Relaxed point defects in MgCd4Te5 (R3m)

Each is one defect in a periodic cell, named by the atoms that it adds and removes. Nearby atoms may have rearranged, and its site needn't be the most stable one. Unless it was free, the lattice is the bulk crystal's, which may come from another functional.

One Te vacancy (Cd28Mg7Te34, charge +1, atomic moments summing to 0.4 μB), loosely relaxed in r2SCAN+rVV10:
69
Lattice="-9.2011 -7.9684 0 2.3003 -11.9526 0 0 -2.6561 18.7605" pbc="T T T"
Mg -4.611 -15.948 -0.001
Mg -2.305 -11.96 0.007
Mg -6.911 -11.948 0.022
Mg 2.287 -11.937 0.013
Mg -0.013 -7.952 0.012
Mg -2.317 -3.976 -0.002
Te -6.914 -19.94 2.8
Te -4.608 -15.94 2.799
Te -6.899 -11.954 2.814
Te -2.289 -11.96 2.794
Te -4.596 -7.963 2.788
Te -0.01 -7.969 2.808
Te -2.32 -3.97 2.788
Cd -6.907 -17.286 3.719
Cd -4.586 -13.284 3.737
Cd -6.89 -9.286 3.739
Cd -2.312 -9.315 3.747
Cd -4.599 -5.315 3.746
Cd -0.023 -5.305 3.72
Cd 0 -13.288 3.79
Te -6.911 -17.337 6.568
Te -0.01 -13.28 6.619
Te -4.545 -13.248 6.579
Te -6.916 -9.291 6.575
Te -2.312 -9.327 6.585
Te -4.557 -5.328 6.577
Te -0.065 -5.282 6.571
Cd -6.905 -14.617 6.949
Cd -4.546 -18.588 7.493
Cd -2.282 -14.66 7.547
Cd -4.629 -10.587 7.567
Cd -0.038 -10.641 7.606
Cd -2.299 -6.706 7.579
Cd 0.006 -2.631 7.561
Te -4.627 -18.605 10.325
Te -2.272 -14.494 10.363
Te -4.769 -10.741 10.388
Te 0.077 -10.474 10.411
Te -2.28 -6.729 10.387
Te 0 -2.727 10.367
Cd 0.307 -7.699 11.242
Cd -6.909 -19.966 11.324
Cd -7.023 -12.244 11.312
Cd -2.306 -11.77 11.3
Cd -4.631 -8.039 11.321
Cd -2.331 -4.059 11.277
Cd -4.249 -16.1 11.449
Te -6.911 -19.926 14.129
Te 0 -15.929 14.102
Te -6.928 -11.977 14.111
Te -2.289 -11.935 14.115
Te -4.612 -7.957 14.124
Te 0.015 -7.934 14.073
Te -4.641 -15.898 14.165
Cd -2.282 -9.282 15.045
Cd -6.947 -17.277 15.093
Cd -2.289 -17.242 15.073
Cd -0.007 -13.288 15.098
Cd -4.599 -13.209 15.107
Cd -6.909 -9.299 15.069
Cd -0.023 -5.319 15.126
Te -6.908 -17.258 17.914
Te -2.322 -17.263 17.894
Te -4.608 -13.277 17.923
Te -0.014 -13.266 17.915
Te -6.908 -9.306 17.896
Te -2.301 -9.277 17.882
Te -0.012 -5.298 17.935
Mg -4.591 -10.613 18.752

One Mg vacancy (Cd28Mg6Te35, charge -2), relaxed in r2SCAN+rVV10:
69
Lattice="-9.2011 -7.9684 0 2.3003 -11.9526 0 0 -2.6561 18.7605" pbc="T T T"
Te -6.904 -19.923 2.503
Te -4.628 -15.944 2.774
Te -2.283 -11.971 2.773
Te -6.895 -11.924 2.773
Te -4.619 -7.984 2.771
Te 0.021 -7.976 2.773
Te -2.307 -3.963 2.775
Cd -6.9 -17.421 3.673
Cd -4.6 -13.285 3.69
Cd 0.131 -13.213 3.68
Cd -2.296 -9.304 3.679
Cd -7.03 -9.222 3.678
Cd -4.604 -5.32 3.683
Cd 0.006 -5.311 3.68
Te -6.902 -17.263 6.535
Te -4.601 -13.277 6.545
Te -0.001 -13.282 6.539
Te -6.903 -9.293 6.536
Te -2.293 -9.295 6.542
Te -4.607 -5.316 6.544
Te 0.001 -5.306 6.541
Cd -4.609 -18.6 7.512
Cd -6.9 -14.613 7.503
Cd -2.297 -14.614 7.504
Cd -4.597 -10.621 7.503
Cd 0.012 -10.632 7.508
Cd -2.296 -6.641 7.502
Cd 0.003 -2.65 7.51
Te -4.605 -18.594 10.347
Te -6.901 -14.605 10.34
Te -2.299 -14.611 10.341
Te -4.604 -10.627 10.34
Te 0.003 -10.623 10.345
Te -2.301 -6.635 10.339
Te -0.001 -2.656 10.341
Cd -4.599 -15.94 11.335
Cd -2.296 -11.956 11.33
Cd -4.596 -7.973 11.328
Cd 0.002 -7.969 11.331
Cd -2.295 -3.986 11.349
Cd -6.901 -19.929 11.354
Cd -6.902 -11.954 11.35
Te 0.025 -15.92 14.149
Te -2.293 -11.962 14.142
Te -4.612 -7.968 14.139
Te 0.007 -7.951 14.142
Te -6.902 -19.952 14.155
Te -4.603 -15.935 14.15
Te -6.932 -11.932 14.151
Cd -6.906 -17.3 15.116
Cd -2.268 -17.257 15.116
Cd -4.626 -13.259 15.118
Cd -2.294 -9.298 15.105
Cd -0.009 -13.278 15.258
Cd -6.882 -9.29 15.26
Cd 0 -5.325 15.258
Te -6.9 -17.278 17.932
Te -2.292 -17.248 17.933
Te -4.626 -13.27 17.935
Te -2.3 -9.289 17.925
Te 0.136 -13.369 18.005
Te -7.057 -9.375 18.005
Te 0.003 -5.131 18.002
Mg -4.569 -18.69 18.708
Mg -7.008 -14.585 18.708
Mg -2.24 -14.53 18.709
Mg -0.014 -10.731 18.708
Mg -4.688 -10.552 18.707
Mg -2.198 -6.592 18.709

One interstitial Te atom (Cd28Mg7Te36, charge -2), loosely relaxed in r2SCAN+rVV10:
71
Lattice="-9.2011 -7.9684 0 2.3003 -11.9526 0 0 -2.6561 18.7605" pbc="T T T"
Mg -0.164 -7.542 0.03
Mg -5.107 -16.424 0.086
Mg -6.301 -12.146 0.067
Te -6.94 -19.978 2.677
Te -2.288 -12.025 2.678
Te -4.603 -8.002 2.731
Te -2.311 -4.004 2.739
Te -6.806 -12.02 2.836
Te -0.037 -7.948 2.816
Te -4.715 -16.056 2.862
Cd -6.928 -9.322 3.636
Cd -4.531 -13.372 3.74
Cd -0.006 -13.312 3.71
Cd -2.312 -9.391 3.651
Cd -4.61 -5.341 3.669
Cd 0.009 -5.297 3.712
Cd -6.999 -17.382 3.771
Te -0.007 -13.277 6.54
Te -6.874 -9.273 6.484
Te -2.318 -9.336 6.499
Te -4.599 -5.325 6.514
Te 0.003 -5.3 6.546
Te -6.94 -17.288 6.596
Te -4.603 -13.282 6.564
Cd 0.035 -2.626 7.439
Cd -4.598 -18.594 7.501
Cd -6.903 -14.618 7.513
Cd -2.303 -14.627 7.473
Cd -4.612 -10.624 7.533
Cd -2.295 -6.681 7.45
Cd -0.04 -10.64 7.553
Te 0.077 -2.584 10.237
Te -4.589 -18.559 10.322
Te -6.891 -14.597 10.342
Te -2.336 -14.556 10.269
Te -2.291 -6.626 10.258
Te -4.606 -10.579 10.359
Te -0.002 -10.583 10.364
Cd -2.264 -3.905 11.091
Cd -6.886 -19.893 11.318
Cd -4.575 -15.918 11.344
Cd -6.907 -11.942 11.331
Cd -2.297 -11.93 11.319
Cd -4.575 -7.907 11.335
Cd -0.012 -7.912 11.35
Te -2.262 -3.934 13.812
Te -6.896 -19.907 14.117
Te -4.529 -15.936 14.15
Te -6.968 -11.955 14.135
Te -2.25 -11.96 14.12
Te -4.572 -7.837 14.144
Te -0.002 -7.877 14.155
Cd -6.887 -17.232 15.047
Cd -4.619 -13.248 15.014
Cd -6.84 -9.263 15.025
Cd -2.296 -9.292 15.021
Cd 0.045 -13.348 15.236
Cd -2.224 -17.177 15.429
Cd -0.062 -5.259 15.409
Te -0.041 -16.13 17.248
Te -4.252 -13.286 17.823
Te -7.049 -9.647 17.825
Te -2.506 -9.117 17.843
Te -6.945 -17.291 17.87
Te 0.103 -12.766 18.037
Te -2.981 -17.608 18.184
Te 0.563 -5.713 18.167
Mg -2.01 -14.772 18.589
Mg -0.217 -2.969 18.578
Mg -4.629 -10.68 18.697
Mg -2.484 -6.469 18.682

One interstitial Te atom (Cd28Mg7Te36, charge -1, atomic moments summing to 0.6 μB), relaxed in r2SCAN+rVV10:
71
Lattice="-9.2011 -7.9684 0 2.3003 -11.9526 0 0 -2.6561 18.7605" pbc="T T T"
Mg -0.233 -7.695 0.044
Mg -5.071 -16.031 0.089
Mg -6.392 -12.09 0.093
Mg -3.041 -4.133 0.16
Te -6.93 -19.985 2.727
Te -2.295 -12.03 2.688
Te -4.649 -8.044 2.734
Te -4.663 -16.004 2.844
Te -6.906 -12.018 2.825
Te -0.032 -8.007 2.803
Te -2.391 -4.091 2.865
Cd -4.576 -13.327 3.744
Cd -0.027 -13.343 3.691
Cd -2.337 -9.39 3.663
Cd -6.945 -9.34 3.72
Cd -0.03 -5.376 3.746
Cd -6.946 -17.372 3.756
Cd -4.67 -5.436 3.797
Te -0.021 -13.295 6.532
Te -6.93 -9.317 6.548
Te -2.31 -9.297 6.497
Te -6.946 -17.29 6.573
Te -4.595 -13.302 6.565
Te -4.648 -5.352 6.607
Te -0.018 -5.315 6.566
Cd -4.653 -18.63 7.53
Cd -6.911 -14.626 7.492
Cd -2.294 -14.636 7.512
Cd -0.048 -10.655 7.509
Cd -4.596 -10.627 7.45
Cd -2.309 -6.662 7.507
Cd -0.03 -2.661 7.514
Te -4.614 -18.577 10.339
Te -6.919 -14.586 10.309
Te -2.307 -14.599 10.328
Te -4.549 -10.575 10.26
Te -0.01 -10.606 10.327
Te -2.299 -6.595 10.326
Te -0.021 -2.653 10.326
Cd -6.845 -11.896 11.183
Cd -6.908 -19.923 11.275
Cd -4.62 -15.912 11.278
Cd -2.299 -11.946 11.291
Cd -4.59 -7.942 11.262
Cd -0.014 -7.948 11.289
Cd -2.319 -3.951 11.359
Te -6.834 -11.896 13.962
Te -6.898 -19.907 14.083
Te -4.615 -15.897 14.088
Te -0.011 -15.915 14.148
Te -2.309 -11.957 14.097
Te -4.616 -7.93 14.07
Te -0.026 -7.949 14.11
Cd -6.897 -17.251 15.032
Cd -2.337 -9.296 15.025
Cd -2.333 -17.263 15.134
Cd -4.631 -13.256 15.136
Cd 0.008 -13.24 15.126
Cd -6.895 -9.293 15.058
Cd 0.062 -5.289 15.053
Te -7.923 -12.955 17.572
Te -2.557 -9.26 17.848
Te -2.94 -17.328 17.886
Te -7.131 -17.18 17.852
Te -4.137 -13.386 17.915
Te 0.143 -12.879 17.898
Te -6.899 -9.226 17.878
Te -1.839 -4.625 17.949
Mg -1.762 -14.824 18.639
Mg -4.732 -10.787 18.686
Mg -0.002 -2.658 18.659

Te in place of one Mg atom (Cd28Mg6Te36, charge +1, atomic moments summing to 0.6 μB), relaxed in r2SCAN+rVV10:
70
Lattice="-9.2011 -7.9684 0 2.3003 -11.9526 0 0 -2.6561 18.7605" pbc="T T T"
Mg -4.622 -15.803 0.045
Mg -6.889 -12 0.017
Mg -4.509 -7.985 0.011
Mg -2.451 -4.016 0.057
Te -8.722 -8.229 0.225
Te -4.588 -15.922 2.806
Te -6.928 -11.948 2.788
Te -2.342 -11.922 2.771
Te -4.616 -7.953 2.783
Te -0.041 -7.948 2.777
Te -2.31 -3.987 2.813
Te -6.919 -19.902 3.075
Cd -6.925 -17.102 3.804
Cd -4.615 -13.264 3.767
Cd -0.151 -13.325 3.799
Cd -6.817 -9.346 3.836
Cd -2.316 -9.287 3.779
Cd -4.602 -5.321 3.791
Cd -0.004 -5.316 3.783
Te -6.901 -17.263 6.596
Te -4.605 -13.274 6.573
Te 0 -13.276 6.592
Te -6.893 -9.297 6.628
Te -2.308 -9.292 6.58
Te -4.599 -5.305 6.591
Te -0.004 -5.32 6.585
Cd -4.587 -18.586 7.535
Cd -6.895 -14.603 7.531
Cd -2.309 -14.604 7.524
Cd -4.586 -10.637 7.546
Cd -0.011 -10.618 7.526
Cd -2.301 -6.645 7.533
Cd 0.001 -2.673 7.526
Te -4.606 -18.592 10.348
Te -6.902 -14.608 10.344
Te -2.307 -14.605 10.337
Te -0.006 -10.626 10.337
Te -2.3 -6.639 10.345
Te -0.004 -2.656 10.341
Te -4.598 -10.625 10.358
Cd -6.905 -19.926 11.27
Cd -4.598 -15.939 11.275
Cd -6.902 -11.956 11.27
Cd -2.296 -11.959 11.285
Cd -4.598 -7.968 11.268
Cd 0.004 -7.977 11.267
Cd -2.306 -3.984 11.263
Te -6.937 -19.905 14.096
Te -4.604 -15.929 14.098
Te -0.035 -15.91 14.09
Te -6.897 -11.957 14.103
Te -2.31 -11.949 14.111
Te -4.59 -7.952 14.094
Te -0.005 -7.985 14.093
Cd -6.919 -9.283 14.916
Cd -0.031 -5.307 14.912
Cd -6.889 -17.257 15.04
Cd -2.31 -17.262 15.044
Cd -2.305 -9.302 15.044
Cd -4.591 -13.29 15.059
Cd -0.013 -13.275 15.076
Te -6.655 -9.11 17.778
Te -0.077 -5.59 17.777
Te -6.925 -17.272 17.869
Te -2.332 -17.213 17.877
Te -4.655 -13.265 17.889
Te -0.049 -13.262 17.895
Te -2.269 -9.274 17.875
Mg -2.341 -14.573 18.751
Mg 0 -10.624 18.757

Mg in place of one Te atom (Cd28Mg8Te34, charge +2), relaxed in r2SCAN+rVV10:
70
Lattice="-9.2011 -7.9684 0 2.3003 -11.9526 0 0 -2.6561 18.7605" pbc="T T T"
Mg -4.61 -15.957 0.028
Mg -6.912 -11.934 0.022
Mg -2.297 -11.925 0.001
Mg 2.281 -11.929 0.028
Mg -4.576 -7.956 0.028
Mg -0.007 -7.961 0.05
Mg -2.332 -3.949 0.041
Te -6.899 -19.914 2.803
Te -4.614 -15.927 2.809
Te -6.919 -11.96 2.803
Te -2.293 -11.931 2.777
Te -4.595 -7.961 2.8
Te -0.023 -7.956 2.836
Te -2.323 -3.94 2.816
Cd -6.91 -17.275 3.741
Cd -4.58 -13.258 3.711
Cd -6.891 -9.301 3.731
Cd -4.606 -5.31 3.732
Cd -0.003 -13.241 3.787
Cd -2.314 -9.302 3.792
Cd -0.038 -5.293 3.76
Te -6.923 -17.315 6.597
Te -4.553 -13.233 6.565
Te -0.013 -13.213 6.614
Te -6.904 -9.29 6.562
Te -2.348 -9.341 6.621
Te -4.558 -5.316 6.563
Te -0.078 -5.277 6.625
Cd -6.897 -14.597 6.936
Cd -4.55 -18.585 7.439
Cd -2.277 -14.642 7.472
Cd -0.012 -2.593 7.515
Cd -4.651 -10.604 7.625
Cd -0.05 -10.594 7.642
Cd -2.323 -6.717 7.569
Te -4.612 -18.662 10.293
Te -2.219 -14.388 10.309
Te 0.031 -2.705 10.341
Te -4.893 -10.963 10.405
Te 0.107 -10.25 10.438
Te -2.348 -6.762 10.39
Cd -7.278 -12.729 10.949
Cd 0.396 -7.334 10.996
Cd -2.321 -4.031 11.147
Cd -6.988 -19.929 11.239
Cd -2.266 -11.628 11.202
Cd -4.689 -8.268 11.184
Cd -3.948 -16.229 11.387
Mg -6.903 -14.625 13.132
Te -0.01 -15.931 14.016
Te -6.929 -11.96 13.982
Te -2.24 -11.911 14.037
Te -4.609 -7.998 14.025
Te -0.002 -7.93 14.04
Te -6.909 -19.982 14.065
Te -4.644 -15.906 14.117
Cd -2.127 -17.372 15.116
Cd -0.007 -13.316 15.088
Cd -4.53 -13.106 15.115
Cd -2.379 -9.344 15.126
Cd -6.887 -9.215 15.12
Cd -6.997 -17.416 15.157
Cd -0.056 -5.254 15.172
Te -6.904 -17.257 17.933
Te -2.339 -17.243 17.888
Te -4.611 -13.261 17.895
Te -0.007 -13.257 17.889
Te -6.898 -9.315 17.903
Te -2.288 -9.256 17.909
Te -0.023 -5.292 17.946

Mg in place of one Te atom (Cd28Mg8Te34, charge +4), relaxed in r2SCAN+rVV10:
70
Lattice="-9.2011 -7.9684 0 2.3003 -11.9526 0 0 -2.6561 18.7605" pbc="T T T"
Mg -6.902 -11.945 0.023
Mg -2.298 -11.929 0.022
Mg 2.273 -11.947 0.023
Mg 0.009 -7.964 0.047
Mg -4.618 -15.952 0.08
Mg -4.575 -7.956 0.051
Mg -2.324 -3.941 0.051
Te -6.906 -19.946 2.769
Te -4.609 -15.928 2.828
Te -6.899 -11.97 2.776
Te -2.277 -11.942 2.77
Te -4.599 -7.97 2.792
Te 0.013 -7.955 2.801
Te -2.317 -3.97 2.794
Cd -6.9 -17.309 3.675
Cd -4.564 -13.255 3.677
Cd 0.001 -13.28 3.719
Cd -6.896 -9.313 3.659
Cd -2.288 -9.293 3.67
Cd -4.602 -5.321 3.688
Cd -0.02 -5.296 3.687
Te -6.912 -17.349 6.522
Te -4.539 -13.264 6.524
Te -0.005 -13.29 6.541
Te -6.91 -9.264 6.489
Te -2.333 -9.333 6.496
Te -4.555 -5.341 6.513
Te -0.041 -5.288 6.537
Cd -6.886 -14.636 6.778
Cd -4.544 -18.576 7.375
Cd -2.272 -14.672 7.38
Cd -4.657 -10.609 7.368
Cd -0.058 -10.641 7.378
Cd -2.282 -6.721 7.39
Cd 0.03 -2.625 7.366
Te -4.671 -18.644 10.232
Te -2.254 -14.554 10.236
Te -4.533 -10.652 10.226
Te 0.031 -10.645 10.235
Te -2.342 -6.579 10.247
Te -0.025 -2.658 10.23
Cd -4.626 -7.986 11.109
Cd -2.254 -11.946 11.244
Cd -6.935 -19.952 11.255
Cd -2.282 -3.957 11.252
Cd -3.983 -16.29 11.426
Cd -6.883 -11.26 11.455
Cd -0.608 -8.3 11.462
Mg -6.904 -14.602 13.762
Te -2.192 -11.879 14.047
Te -4.605 -7.975 13.975
Te -6.907 -20.047 14.052
Te -0.125 -15.867 14.055
Te -4.59 -15.949 14.155
Te -6.899 -11.933 14.178
Te -0.017 -7.958 14.184
Cd -6.899 -17.538 15.198
Cd -2.125 -17.434 15.228
Cd -0.006 -13.276 15.185
Cd -4.35 -13.164 15.192
Cd -2.532 -9.379 15.242
Cd -6.858 -9.042 15.247
Cd -0.24 -5.155 15.201
Te -6.896 -17.257 17.933
Te -4.607 -13.263 17.928
Te -0.008 -13.262 17.938
Te -0.007 -5.307 17.932
Te -2.343 -17.253 17.953
Te -6.898 -9.308 17.97
Te -2.287 -9.257 17.964

Mg in place of one Te atom (Cd28Mg8Te34, charge -2), relaxed in r2SCAN+rVV10:
70
Lattice="-9.2011 -7.9684 0 2.3003 -11.9526 0 0 -2.6561 18.7605" pbc="T T T"
Mg -6.88 -11.964 0.021
Mg -2.264 -11.946 0.016
Mg -4.615 -7.97 0.045
Mg -2.278 -3.994 0.053
Te -6.888 -20.009 2.714
Te -4.615 -15.924 2.742
Te -6.9 -11.964 2.808
Te -2.287 -11.945 2.807
Te -4.607 -7.967 2.83
Te -0.015 -7.97 2.78
Te -2.301 -3.988 2.831
Cd -6.9 -17.357 3.643
Cd -4.591 -13.289 3.813
Cd 0.014 -13.28 3.802
Cd -6.897 -9.315 3.825
Cd -2.295 -9.3 3.828
Cd -4.634 -5.293 3.78
Cd 0.009 -5.329 3.829
Te -6.903 -17.205 6.405
Te -4.716 -13.265 6.606
Te 0.023 -13.22 6.61
Te -6.912 -9.265 6.635
Te -2.328 -9.263 6.646
Te 0.028 -5.294 6.623
Te -4.663 -5.238 6.587
Cd -2.35 -14.5 7.505
Cd 0.073 -10.534 7.538
Cd -2.323 -6.554 7.518
Cd -4.693 -18.538 7.557
Cd -4.613 -10.631 7.654
Cd -0.016 -2.654 7.657
Cd -6.95 -14.626 7.963
Mg -6.851 -16.214 10.126
Te -2.027 -14.287 10.316
Te -2.668 -6.553 10.33
Te -4.684 -18.279 10.397
Te -8.901 -10.774 10.44
Te 0.175 -10.251 10.384
Te -4.898 -10.845 10.452
Cd -6.881 -20.01 11.127
Cd -2.288 -11.591 11.222
Cd -4.858 -8.134 11.243
Cd -0.049 -7.008 11.233
Cd -2.167 -3.884 11.236
Cd -4.555 -15.001 11.348
Cd -6.909 -13.492 11.34
Te -6.869 -19.896 14.029
Te -6.882 -12.002 13.988
Te -4.495 -15.952 14.146
Te -2.298 -11.948 14.079
Te -4.612 -7.99 14.093
Te -0.051 -7.997 14.071
Te -2.228 -3.998 14.102
Cd -6.885 -17.219 14.981
Cd 0.042 -13.269 14.985
Cd -6.912 -9.374 14.995
Cd -2.221 -17.285 15.072
Cd -4.629 -13.291 15.074
Cd -2.301 -9.314 15.085
Cd 0.096 -5.366 15.062
Te -6.896 -17.262 17.856
Te -2.259 -17.266 17.927
Te -4.579 -13.274 17.93
Te 0.017 -13.268 17.853
Te -6.894 -9.301 17.86
Te -2.319 -9.3 17.935
Te 0.014 -5.34 17.904
Mg -4.588 -18.588 18.723
Mg -9.191 -10.643 18.705
Mg 0.005 -10.618 18.757

Mg in place of one Te atom (Cd28Mg8Te34, charge -4), relaxed in r2SCAN+rVV10:
70
Lattice="-9.2011 -7.9684 0 2.3003 -11.9526 0 0 -2.6561 18.7605" pbc="T T T"
Mg -2.299 -11.941 0.01
Mg -4.624 -7.982 0.047
Mg 0.018 -7.97 0.047
Mg -2.291 -4.002 0.046
Mg -0.009 -0.009 0.013
Mg -4.605 -15.916 0.075
Mg -6.907 -11.968 0.057
Te -6.903 -19.933 2.786
Te -4.644 -15.907 2.842
Te -6.889 -12.009 2.822
Te -2.3 -11.919 2.783
Te -4.615 -7.977 2.821
Te 0.054 -7.948 2.815
Te -2.299 -4.017 2.816
Cd -0.011 -13.297 3.75
Cd -6.918 -9.356 3.78
Cd -2.252 -9.261 3.786
Cd -4.642 -5.299 3.799
Cd -6.896 -17.318 3.966
Cd -4.544 -13.262 3.964
Cd -0.004 -5.311 3.962
Te -0.008 -13.285 6.551
Te -6.903 -9.339 6.573
Te -2.261 -9.244 6.581
Te -4.646 -5.283 6.599
Te -6.898 -16.998 6.722
Te -4.82 -13.384 6.721
Te 0.196 -5.436 6.722
Cd -4.721 -18.609 7.477
Cd -2.383 -14.513 7.548
Cd -4.52 -10.7 7.486
Cd 0.117 -10.603 7.493
Cd -2.266 -6.523 7.533
Cd -0.038 -2.763 7.529
Cd -6.908 -14.592 9.042
Te -4.564 -18.725 10.301
Te -0.162 -10.708 10.309
Te -4.5 -10.503 10.312
Te 0.067 -2.543 10.344
Te -2.297 -14.783 10.359
Te -2.281 -6.62 10.357
Cd -6.786 -12.233 10.52
Cd -4.991 -15.909 10.605
Cd 0.345 -7.893 10.623
Cd -6.978 -19.814 11.212
Cd -2.404 -12.139 11.228
Cd -2.174 -3.958 11.209
Cd -4.532 -7.91 11.353
Mg -6.911 -14.522 12.066
Te -6.905 -11.937 13.946
Te -4.574 -15.933 13.955
Te -0.034 -7.966 13.967
Te -6.906 -19.852 14.097
Te -2.351 -11.95 14.113
Te -2.253 -3.979 14.1
Te -4.631 -7.961 14.196
Cd -6.898 -17.154 15.005
Cd -4.673 -13.321 15.019
Cd 0 -13.259 14.985
Cd 0.072 -5.347 15.02
Cd -2.318 -17.2 15.07
Cd -6.95 -9.356 15.068
Cd -2.262 -9.265 15.082
Te -6.898 -17.261 17.88
Te -4.623 -13.287 17.895
Te 0.001 -13.27 17.871
Te -6.912 -9.275 17.946
Te 0.002 -5.325 17.898
Te -2.291 -17.267 17.954
Te -2.311 -9.322 17.96

Mg in place of one Te atom (Cd28Mg8Te34, charge +1, atomic moments summing to 0.4 μB), relaxed in r2SCAN+rVV10:
70
Lattice="-9.2011 -7.9684 0 2.3003 -11.9526 0 0 -2.6561 18.7605" pbc="T T T"
Mg -4.596 -15.978 0.01
Mg -2.276 -11.954 -0.001
Mg 2.295 -11.953 -0.001
Mg -6.887 -11.947 0.033
Mg -0.002 -7.985 0.043
Mg -4.565 -7.949 0.014
Mg -2.278 -3.975 0.051
Te -6.904 -19.934 2.776
Te -4.616 -15.938 2.791
Te -6.913 -11.956 2.816
Te -2.289 -11.934 2.778
Te -4.603 -7.954 2.792
Te -0.02 -7.963 2.83
Te -2.316 -3.954 2.826
Cd -6.908 -17.294 3.73
Cd -4.576 -13.271 3.716
Cd -6.896 -9.293 3.749
Cd -0.004 -13.25 3.791
Cd -2.322 -9.299 3.784
Cd -4.614 -5.307 3.752
Cd -0.03 -5.299 3.771
Te -6.921 -17.335 6.573
Te -4.549 -13.237 6.557
Te -0.022 -13.212 6.61
Te -6.925 -9.268 6.572
Te -2.364 -9.328 6.607
Te -4.602 -5.293 6.569
Te -0.084 -5.265 6.62
Cd -6.905 -14.61 6.899
Cd -4.563 -18.583 7.557
Cd -2.271 -14.624 7.553
Cd -4.673 -10.602 7.625
Cd -0.061 -10.586 7.648
Cd -2.359 -6.69 7.559
Cd -0.022 -2.583 7.562
Te -4.607 -18.505 10.371
Te -2.293 -14.43 10.36
Te -4.915 -10.92 10.412
Te 0.063 -10.206 10.433
Te -2.424 -6.729 10.37
Te -0.043 -2.634 10.374
Cd -7.345 -12.657 10.991
Cd 0.317 -7.226 10.982
Cd -6.968 -19.826 11.206
Cd -4.63 -15.777 11.219
Cd -2.277 -11.683 11.173
Cd -4.753 -8.202 11.198
Cd -2.385 -4.021 11.185
Mg -6.73 -14.74 12.95
Te -6.859 -12.05 13.996
Te -2.228 -11.97 14.03
Te -4.549 -8.038 14.048
Te 0.101 -7.98 14.011
Te -6.869 -19.971 14.059
Te -2.25 -4.023 14.053
Te -4.497 -15.99 14.238
Cd -2.093 -17.402 15.146
Cd 0.041 -13.333 15.054
Cd -4.491 -13.243 15.137
Cd -2.291 -9.385 15.082
Cd -6.86 -9.283 15.058
Cd 0.023 -5.341 15.122
Cd -6.865 -17.381 15.166
Te -2.291 -17.287 17.94
Te -4.583 -13.266 17.939
Te 0.006 -13.277 17.877
Te -6.888 -9.333 17.871
Te -2.264 -9.27 17.891
Te 0.011 -5.314 17.925
Te -6.899 -17.274 17.962

Mg in place of one Te atom (Cd28Mg8Te34, charge +3, atomic moments summing to 0.3 μB), relaxed in r2SCAN+rVV10:
70
Lattice="-9.2011 -7.9684 0 2.3003 -11.9526 0 0 -2.6561 18.7605" pbc="T T T"
Mg -6.902 -11.949 0.022
Mg -2.29 -11.943 0.021
Mg 2.279 -11.942 0.019
Mg -4.575 -7.957 0.032
Mg -0.002 -7.969 0.038
Mg -2.329 -3.953 0.03
Mg -4.613 -15.953 0.057
Te -6.907 -19.945 2.778
Te -4.608 -15.933 2.82
Te -6.898 -11.966 2.79
Te -2.276 -11.946 2.782
Te -4.596 -7.965 2.79
Te 0.005 -7.959 2.805
Te -2.322 -3.97 2.789
Cd -6.903 -17.306 3.69
Cd -4.567 -13.263 3.697
Cd 0.003 -13.283 3.747
Cd -6.892 -9.307 3.683
Cd -2.294 -9.296 3.7
Cd -4.602 -5.319 3.711
Cd -0.023 -5.295 3.695
Te -6.913 -17.342 6.539
Te -4.54 -13.256 6.546
Te -6.907 -9.269 6.513
Te -2.328 -9.327 6.529
Te -4.561 -5.329 6.539
Te -0.049 -5.282 6.547
Te 0.001 -13.285 6.57
Cd -6.892 -14.626 6.832
Cd -4.548 -18.579 7.421
Cd -2.271 -14.66 7.442
Cd -4.648 -10.602 7.439
Cd -0.052 -10.637 7.448
Cd -2.29 -6.709 7.445
Cd 0.031 -2.625 7.434
Te -4.656 -18.627 10.267
Te -2.268 -14.533 10.287
Te -4.584 -10.664 10.286
Te 0.066 -10.614 10.293
Te -2.331 -6.62 10.291
Te -0.013 -2.693 10.281
Cd -4.635 -7.995 11.194
Cd -6.904 -19.979 11.289
Cd -2.25 -11.893 11.273
Cd -2.308 -3.98 11.268
Cd -4.177 -16.166 11.392
Cd -6.901 -11.642 11.401
Cd -0.301 -8.116 11.395
Mg -6.925 -14.585 12.932
Te -4.613 -7.966 14.031
Te -6.912 -19.983 14.088
Te -0.068 -15.898 14.077
Te -2.243 -11.911 14.079
Te -4.656 -15.908 14.152
Te -6.902 -11.977 14.2
Te 0.024 -7.93 14.189
Cd -0.006 -13.283 15.145
Cd -6.913 -17.424 15.186
Cd -2.202 -17.354 15.159
Cd -4.455 -13.202 15.185
Cd -2.438 -9.343 15.171
Cd -6.884 -9.143 15.185
Cd -0.144 -5.215 15.196
Te -6.902 -17.264 17.945
Te -2.341 -17.255 17.92
Te -4.598 -13.27 17.946
Te -0.008 -13.267 17.922
Te -6.896 -9.31 17.944
Te -2.288 -9.262 17.93
Te -0.012 -5.306 17.951
